Relaxed structures: P63/mmc Zr(10-10) on P63/m Nb3Se4(10-10)

6 cells of Zr(10-10) on 3 of Nb3Se4(10-10), with [1-210] along [1-210]; the film is strained by +3.6% and +1.2% in the plane and −1.8% along its normal. The learned potential PET-MAD placed the film on the substrate, for up to three pairs of terminations. DFT then relaxed up to 6 Å on each side of the interface, with the rest of the substrate held and the rest of the film rigid, and the same atoms of each slab alone.

The interface (Nb36Se48Zr60), relaxed in r2SCAN+rVV10:
144
Lattice="0 10.063 0 -10.4088 0 0 0 0 43.2" pbc="T T F"
Nb -7.804 5.599 7.235
Nb -4.335 5.599 7.235
Nb -0.865 5.599 7.235
Se -7.801 3.124 7.387
Se -4.332 3.124 7.387
Se -0.862 3.124 7.387
Se -9.542 7.002 8.515
Se -6.073 7.002 8.515
Se -2.603 7.002 8.515
Nb -9.536 4.362 8.922
Nb -6.066 4.362 8.922
Nb -2.596 4.362 8.922
Se -9.541 2.028 10.438
Se -6.071 2.028 10.438
Se -2.602 2.028 10.438
Se -7.804 5.046 10.915
Se -4.335 5.046 10.915
Se -0.865 5.046 10.915
Se -7.807 8.973 10.981
Se -4.337 8.973 10.981
Se -0.868 8.973 10.981
Nb -9.542 7.095 11.336
Nb -6.073 7.095 11.336
Nb -2.603 7.095 11.336
Nb -7.805 1.397 12.246
Nb -4.335 1.397 12.246
Nb -0.866 1.397 12.246
Nb -9.541 3.652 12.474
Nb -6.072 3.652 12.474
Nb -2.602 3.652 12.474
Nb -7.807 8.017 13.402
Nb -4.337 8.017 13.402
Nb -0.867 8.017 13.402
Se -9.541 0 13.814
Se -6.072 0 13.814
Se -2.602 0 13.814
Se -9.541 6.136 13.76
Se -6.072 6.136 13.76
Se -2.602 6.136 13.76
Se -7.807 3.022 14.283
Se -4.337 3.022 14.283
Se -0.867 3.022 14.283
Nb -7.807 0.666 15.791
Nb -4.337 0.666 15.791
Nb -0.867 0.666 15.791
Se -7.807 8.146 16.196
Se -4.337 8.146 16.196
Se -0.867 8.146 16.196
Se -9.541 1.917 17.241
Se -6.072 1.917 17.241
Se -2.602 1.917 17.241
Nb -9.541 9.397 17.646
Nb -6.072 9.397 17.646
Nb -2.602 9.397 17.646
Se -9.541 6.948 19.138
Se -6.049 7.032 19.209
Se -2.625 7.033 19.209
Se -7.779 0.005 19.583
Se -4.337 0.009 19.632
Se -0.895 0.005 19.583
Se -7.784 3.969 19.661
Se -4.337 3.971 19.725
Se -0.889 3.969 19.661
Nb -9.541 2.091 19.939
Nb -6.058 2.071 20.054
Nb -2.615 2.071 20.054
Nb -7.8 6.403 20.989
Nb -4.337 6.442 21.048
Nb -0.874 6.404 20.989
Nb -9.541 8.651 21.044
Nb -6.067 8.707 21.173
Nb -2.606 8.707 21.174
Nb -7.976 3.026 22.067
Nb -4.337 3.047 22.119
Nb -0.697 3.026 22.067
Se -9.541 1.007 22.283
Se -6.103 1.22 22.588
Se -2.571 1.22 22.588
Se -6.094 4.976 22.724
Se -2.58 4.976 22.724
Se -9.541 5.119 22.724
Se -7.908 8.109 22.941
Se -0.764 8.11 22.941
Se -4.337 8.126 23.04
Zr -6.74 2.915 24.737
Zr -1.935 2.916 24.737
Zr -7.547 6.104 24.74
Zr -1.128 6.105 24.74
Zr -6.415 9.471 24.68
Zr -2.258 9.471 24.68
Zr -9.544 1.209 24.909
Zr -4.337 4.835 24.937
Zr -9.542 3.896 25.213
Zr -4.337 1.551 25.256
Zr -9.539 8.541 25.263
Zr -4.337 7.427 25.684
Zr -7.082 1.116 27.208
Zr -1.596 1.117 27.209
Zr -6.738 4.657 27.244
Zr -1.937 4.657 27.244
Zr -6.952 7.898 27.309
Zr -1.723 7.898 27.31
Zr -9.542 6.188 27.603
Zr -4.339 9.661 27.842
Zr -4.338 2.824 28.036
Zr -9.543 2.938 28.081
Zr -9.543 9.518 28.152
Zr -4.337 6.361 28.297
Zr -6.94 2.864 29.973
Zr -1.735 2.864 29.973
Zr -6.94 6.218 29.973
Zr -1.735 6.218 29.973
Zr -6.94 9.573 29.973
Zr -1.735 9.573 29.973
Zr -9.542 1.191 30.823
Zr -4.338 1.191 30.823
Zr -9.542 4.546 30.823
Zr -4.338 4.546 30.823
Zr -9.542 7.9 30.823
Zr -4.338 7.9 30.823
Zr -6.942 1.183 32.757
Zr -1.738 1.183 32.757
Zr -6.942 4.538 32.757
Zr -1.738 4.538 32.757
Zr -6.942 7.892 32.757
Zr -1.738 7.892 32.757
Zr -9.546 2.862 33.503
Zr -4.341 2.862 33.503
Zr -9.546 6.216 33.503
Zr -4.341 6.216 33.503
Zr -9.546 9.57 33.503
Zr -4.341 9.57 33.503
Zr -6.937 2.853 35.378
Zr -1.732 2.853 35.378
Zr -6.937 6.207 35.378
Zr -1.732 6.207 35.378
Zr -6.937 9.562 35.378
Zr -1.732 9.562 35.378
Zr -9.538 1.181 36.044
Zr -4.334 1.181 36.044
Zr -9.538 4.535 36.044
Zr -4.334 4.535 36.044
Zr -9.538 7.889 36.044
Zr -4.334 7.889 36.044

The strained slab of P63/mmc Zr(10-10) alone (Zr60), relaxed in r2SCAN+rVV10:
60
Lattice="0 10.063 0 -10.4088 0 0 0 0 25.6" pbc="T T F"
Zr -6.927 2.803 7.02
Zr -1.72 2.945 7.004
Zr -1.724 6.186 7.002
Zr -6.929 6.312 7.019
Zr -6.927 9.588 7.002
Zr -1.726 9.573 7.04
Zr -9.535 1.205 7.787
Zr -4.328 1.205 7.787
Zr -9.528 4.561 7.787
Zr -4.333 4.559 7.788
Zr -9.534 7.91 7.784
Zr -4.327 7.909 7.784
Zr -6.935 4.556 9.648
Zr -6.935 1.177 9.675
Zr -1.731 1.23 9.656
Zr -1.73 4.559 9.677
Zr -6.934 7.935 9.675
Zr -1.73 7.882 9.661
Zr -4.321 9.59 10.45
Zr -9.533 2.881 10.452
Zr -4.341 2.882 10.453
Zr -9.531 6.235 10.454
Zr -4.342 6.233 10.454
Zr -9.554 9.59 10.451
Zr -6.942 2.878 12.384
Zr -1.738 2.878 12.384
Zr -6.942 6.233 12.384
Zr -1.738 6.233 12.384
Zr -6.942 9.587 12.384
Zr -1.738 9.587 12.384
Zr -9.545 1.205 13.234
Zr -4.34 1.205 13.234
Zr -9.545 4.56 13.234
Zr -4.34 4.56 13.234
Zr -9.545 7.914 13.234
Zr -4.34 7.914 13.234
Zr -6.945 1.198 15.168
Zr -1.74 1.198 15.168
Zr -6.945 4.552 15.168
Zr -1.74 4.552 15.168
Zr -6.945 7.906 15.168
Zr -1.74 7.906 15.168
Zr -9.548 2.876 15.914
Zr -4.344 2.876 15.914
Zr -9.548 6.23 15.914
Zr -4.344 6.23 15.914
Zr -9.548 9.585 15.914
Zr -4.344 9.585 15.914
Zr -6.939 2.867 17.789
Zr -1.735 2.867 17.789
Zr -6.939 6.222 17.789
Zr -1.735 6.222 17.789
Zr -6.939 9.576 17.789
Zr -1.735 9.576 17.789
Zr -9.541 1.195 18.456
Zr -4.336 1.195 18.456
Zr -9.541 4.549 18.456
Zr -4.336 4.549 18.456
Zr -9.541 7.904 18.456
Zr -4.336 7.904 18.456

The interface (Nb36Se48Zr60), relaxed in r2SCAN+rVV10:
144
Lattice="0 10.063 0 -10.4088 0 0 0 0 43.2" pbc="T T F"
Se -9.54 1.86 7.207
Se -6.07 1.86 7.207
Se -2.6 1.86 7.207
Se -7.804 4.972 7.53
Se -4.334 4.972 7.53
Se -0.865 4.972 7.53
Se -7.804 8.7 7.729
Se -4.335 8.7 7.729
Se -0.865 8.7 7.729
Nb -9.538 6.86 8.284
Nb -6.068 6.86 8.284
Nb -2.599 6.86 8.284
Nb -7.805 1.245 8.998
Nb -4.336 1.245 8.998
Nb -0.866 1.245 8.998
Nb -9.543 3.576 9.136
Nb -6.073 3.576 9.136
Nb -2.603 3.576 9.136
Nb -7.806 7.922 10.254
Nb -4.336 7.922 10.254
Nb -0.867 7.922 10.254
Se -9.54 9.981 10.579
Se -6.07 9.981 10.579
Se -2.601 9.981 10.579
Se -9.54 6.017 10.666
Se -6.07 6.017 10.666
Se -2.601 6.017 10.666
Se -7.807 2.945 10.953
Se -4.338 2.945 10.953
Se -0.868 2.945 10.953
Nb -7.807 0.666 12.555
Nb -4.337 0.666 12.555
Nb -0.867 0.666 12.555
Se -7.807 8.146 12.96
Se -4.337 8.146 12.96
Se -0.867 8.146 12.96
Se -9.541 1.917 14.005
Se -6.072 1.917 14.005
Se -2.602 1.917 14.005
Nb -9.541 9.397 14.41
Nb -6.072 9.397 14.41
Nb -2.602 9.397 14.41
Se -9.541 7.041 15.918
Se -6.072 7.041 15.918
Se -2.602 7.041 15.918
Se -7.807 0 16.387
Se -4.337 0 16.387
Se -0.867 0 16.387
Se -7.807 3.927 16.441
Se -4.337 3.927 16.441
Se -0.867 3.927 16.441
Nb -9.541 2.046 16.799
Nb -6.072 2.046 16.799
Nb -2.602 2.046 16.799
Nb -7.807 6.411 17.727
Nb -4.337 6.411 17.727
Nb -0.867 6.411 17.727
Nb -9.566 8.673 17.955
Nb -6.047 8.673 17.955
Nb -2.602 8.664 17.963
Nb -7.807 2.98 18.855
Nb -4.345 2.962 18.874
Nb -0.86 2.962 18.874
Se -9.539 1.099 19.241
Se -6.074 1.099 19.241
Se -2.602 1.097 19.246
Se -9.559 5.036 19.299
Se -6.054 5.036 19.299
Se -2.602 4.993 19.345
Se -7.807 8.098 19.743
Se -4.325 8.031 19.781
Se -0.88 8.03 19.781
Nb -7.806 5.828 21.204
Nb -4.344 5.69 21.3
Nb -0.862 5.69 21.3
Se -7.806 3.169 21.571
Se -4.382 2.993 21.77
Se -0.824 2.991 21.77
Se -9.561 7.191 22.713
Se -6.052 7.193 22.713
Se -2.602 6.984 22.882
Nb -9.414 4.494 23.011
Nb -6.2 4.495 23.013
Nb -2.602 4.321 23.088
Zr -5.017 2.438 24.489
Zr -0.191 2.438 24.49
Zr -10.306 9.194 24.527
Zr -5.312 9.196 24.528
Zr -4.626 5.995 24.797
Zr -0.578 5.992 24.799
Zr -7.807 6.967 24.925
Zr -7.812 0.629 25.41
Zr -7.812 3.847 25.383
Zr -2.607 0.876 25.455
Zr -2.603 8.031 25.489
Zr -2.605 3.944 25.821
Zr -5.196 0.873 27.202
Zr -0.022 0.871 27.201
Zr -10.338 7.671 27.229
Zr -5.287 7.671 27.229
Zr -10.344 4.186 27.317
Zr -5.28 4.187 27.312
Zr -2.609 6.016 28.003
Zr -7.813 9.243 28.048
Zr -7.813 2.466 28.118
Zr -7.813 5.873 28.065
Zr -2.61 9.287 28.226
Zr -2.609 2.522 28.263
Zr -5.21 2.534 30.026
Zr -0.005 2.534 30.026
Zr -5.21 5.888 30.026
Zr -0.005 5.888 30.026
Zr -5.21 9.243 30.026
Zr -0.005 9.243 30.026
Zr -7.812 0.861 30.875
Zr -2.608 0.861 30.875
Zr -7.812 4.215 30.875
Zr -2.608 4.215 30.875
Zr -7.812 7.57 30.875
Zr -2.608 7.57 30.875
Zr -5.212 0.853 32.809
Zr -0.008 0.853 32.809
Zr -5.212 4.207 32.809
Zr -0.008 4.207 32.809
Zr -5.212 7.562 32.809
Zr -0.008 7.562 32.809
Zr -7.816 2.531 33.555
Zr -2.611 2.531 33.555
Zr -7.816 5.886 33.555
Zr -2.611 5.886 33.555
Zr -7.816 9.24 33.555
Zr -2.611 9.24 33.555
Zr -5.207 2.523 35.431
Zr -0.003 2.523 35.431
Zr -5.207 5.877 35.431
Zr -0.003 5.877 35.431
Zr -5.207 9.232 35.431
Zr -0.003 9.232 35.431
Zr -7.808 0.851 36.097
Zr -2.604 0.851 36.097
Zr -7.808 4.205 36.097
Zr -2.604 4.205 36.097
Zr -7.808 7.559 36.097
Zr -2.604 7.559 36.097
